Relaxed surfaces of WFe2CoP2 (Pmn21)

Miller indices refer to the conventional cell with roughly a = 3.5 Å, b = 5.8 Å, c = 6.6 Å. A slab's termination, or an adsorbate's site, needn't be the most stable one. Unless it was free, the lattice is the bulk crystal's, which may come from another functional.

A (120) slab (10 Co, 20 Fe, 20 P and 10 W atoms, net moment 54.1 μB), relaxed in r2SCAN:
60
Lattice="6.7029 0 0 0 9.1925 0 0 0 25.2054" pbc="T T F"
P 2.487 4.035 7.344
P 0.858 8.592 7.317
Fe 2.139 1.582 7.799
W 1.216 6.212 7.84
Fe 0.37 3.473 7.942
Fe 3.807 5.79 7.988
Co 2.969 8.181 8.046
Co 6.327 1.05 8.209
P 4.223 0.7 8.503
W 4.427 3.157 8.585
P 5.878 5.221 8.641
Fe 5.566 7.724 8.625
P 0.799 2.088 9.708
P 2.503 6.695 9.748
Fe 2.168 4.205 9.836
W 1.115 8.776 9.884
Co 2.912 1.606 10.223
Fe 0.411 6.151 10.299
Fe 3.835 8.401 10.35
Co 6.284 3.725 10.471
W 4.476 5.747 10.724
Fe 5.556 1.093 10.785
P 4.183 3.25 10.989
P 5.902 7.84 11.046
P 2.509 0.189 11.922
P 0.825 4.776 11.96
W 1.103 2.285 12.189
Fe 2.201 6.927 12.154
Co 2.914 4.31 12.456
Fe 0.445 8.847 12.555
Fe 3.796 1.855 12.651
Co 6.265 6.392 12.749
W 4.454 8.416 13.016
Fe 5.552 3.774 13.051
P 4.177 5.926 13.246
P 5.86 1.32 13.283
P 2.551 2.862 14.16
P 0.832 7.451 14.216
Fe 2.204 0.416 14.421
W 1.125 4.955 14.482
Co 2.932 6.976 14.735
Fe 0.483 2.301 14.856
Fe 3.763 4.55 14.907
Co 6.264 9.095 14.983
W 4.466 1.926 15.321
Fe 5.52 6.497 15.369
P 5.855 4.007 15.457
P 4.15 8.614 15.498
Fe 2.215 2.978 16.58
P 2.526 5.481 16.564
W 1.075 7.545 16.62
P 0.872 0.809 16.702
Co 2.976 0.459 16.996
Co 6.32 2.52 17.159
Fe 0.455 4.912 17.218
Fe 3.722 7.228 17.263
W 4.567 4.49 17.365
Fe 5.491 9.12 17.407
P 4.209 2.109 17.889
P 5.839 6.667 17.862

A (112) slab (10 Co, 20 Fe, 20 P and 10 W atoms, net moment 53.7 μB), relaxed in r2SCAN with the first 18 atoms held:
60
Lattice="6.9229 0 0 -3.4007 9.0161 0 0 0 24.8986" pbc="T T F"
P 3.341 5.656 10.694
P 0.74 7.918 10.686
Co 2.094 3.844 10.804
P 0.94 0.045 11.919
P 5.302 2.292 11.929
Fe -0.294 4.073 11.853
Fe 2.9 1.652 12.185
Fe 1.381 6.089 12.264
Co 3.948 6.964 12.347
Fe -0.586 8.031 12.464
W 2.017 8.862 12.538
W 4.025 4.234 12.672
P 1.58 3.639 12.936
P -1.021 5.902 12.927
Co 0.333 1.827 13.046
Fe 4.868 2.056 14.094
P 3.541 0.276 14.17
P 2.701 7.045 14.161
P 1.65 6.176 7.257
P 4.347 4.038 7.38
Fe 3.035 7.924 7.478
Fe -0.509 3.05 7.828
Co 3.902 1.976 7.948
Fe -0.546 5.541 7.862
Fe 1.327 1.05 7.976
P 5.801 0.908 8.244
W 1.955 3.844 8.153
P -1.79 7.663 8.266
W 0.546 8.157 8.312
Co 3.873 5.86 8.522
Fe 1.517 6.09 9.579
P 2.69 2.048 9.716
P 0.141 4.298 9.747
Fe 4.674 3.685 9.889
Fe 3.16 8.116 9.981
Co -1.24 8.981 10.135
Fe 4.592 1.033 10.206
W 0.179 1.835 10.259
W -1.154 6.272 10.398
Fe -0.293 4.113 14.488
Fe -2.261 8.632 14.461
Co 2.202 4.941 14.64
Fe 4.583 6.066 14.714
W 0.223 6.816 14.852
W 2.287 2.179 14.982
P -0.196 1.694 15.14
P 4.166 3.865 15.127
Co 2.041 8.82 15.265
Fe 3.183 0.095 16.489
Fe 2.992 6.723 16.609
W -1.314 4.94 16.741
P 1.15 5.105 16.657
P -1.65 7.305 16.706
Fe 4.817 2.055 16.751
Co 0.424 3.038 16.796
W 0.549 0.398 16.921
Fe 3.047 3.971 17.029
Co 0.488 7.018 17.376
P 2.325 1.935 17.565
P 1.878 8.714 17.597

A (110) slab (8 Co, 16 Fe, 16 P and 8 W atoms, net moment 43.3 μB), relaxed in r2SCAN:
48
Lattice="6.7029 0 0 0 6.9229 0 0 0 26.6938" pbc="T T F"
Fe 2.081 5.58 7.706
P 2.489 0.976 7.921
P 4.075 4.511 7.911
Co 6.295 4.662 7.945
Fe 0.358 0.232 8.355
W 4.418 6.717 8.89
Fe 3.872 2.449 9.003
W 1.211 2.817 8.963
P 5.912 1.662 9.584
P 0.859 5.257 9.569
Co 2.971 4.634 9.915
Fe 5.536 3.991 10.268
Fe 2.182 0.325 10.355
Co 6.319 6.559 10.801
P 2.524 2.719 11.028
P 4.21 5.956 11.174
Fe 0.44 2.031 11.423
W 4.473 1.475 11.654
W 1.122 4.632 11.933
Fe 3.805 4.086 12.266
P 0.843 0.168 12.556
P 5.872 3.368 12.67
Co 2.912 6.484 12.885
Fe 5.591 5.782 13.275
Fe 2.239 2.143 13.419
Co 6.263 1.44 13.809
P 2.521 4.557 14.024
P 4.195 0.834 14.138
Fe 0.454 3.839 14.428
W 4.474 3.293 14.76
W 1.121 6.45 15.04
Fe 3.791 5.894 15.271
P 0.859 1.969 15.52
P 5.876 5.206 15.666
Co 2.968 1.366 15.893
Fe 5.533 0.677 16.339
Fe 2.185 3.934 16.425
Co 6.323 3.291 16.779
P 4.211 2.668 17.125
P 2.561 6.263 17.11
W 4.562 5.108 17.731
Fe 0.52 5.476 17.69
W 1.067 1.208 17.804
Fe 3.709 0.77 18.338
Co 2.944 3.263 18.748
P 5.84 0.026 18.772
P 0.723 3.414 18.783
Fe 5.432 2.345 18.987

A (001) slab (4 Co, 8 Fe, 8 P and 4 W atoms, net moment 20 μB), relaxed in r2SCAN with the first 10 atoms held:
24
Lattice="3.4917 0 0 0 5.9778 0 0 0 27.0394" pbc="T T F"
P 1.746 5.815 11.026
Co 1.746 3.552 11.428
Fe 0 5.299 12.299
P 0 3.128 12.701
W 1.746 1.316 12.966
Fe 1.746 4.378 14.073
P 0 0.163 14.378
Co 0 2.425 14.779
Fe 1.746 0.679 15.65
P 1.746 2.85 16.052
P 0 0.179 7.496
Fe 1.746 4.489 7.608
Co 0 2.369 8.242
Fe 1.746 0.67 8.877
P 1.746 2.85 9.369
W 0 4.709 9.565
Fe 0 1.585 10.749
W 0 4.659 16.31
Fe 0 1.629 17.429
P 1.746 5.796 17.68
Co 1.746 3.57 18.136
Fe 0 5.292 19.239
W 1.746 1.267 19.523
P 0 3.004 19.51
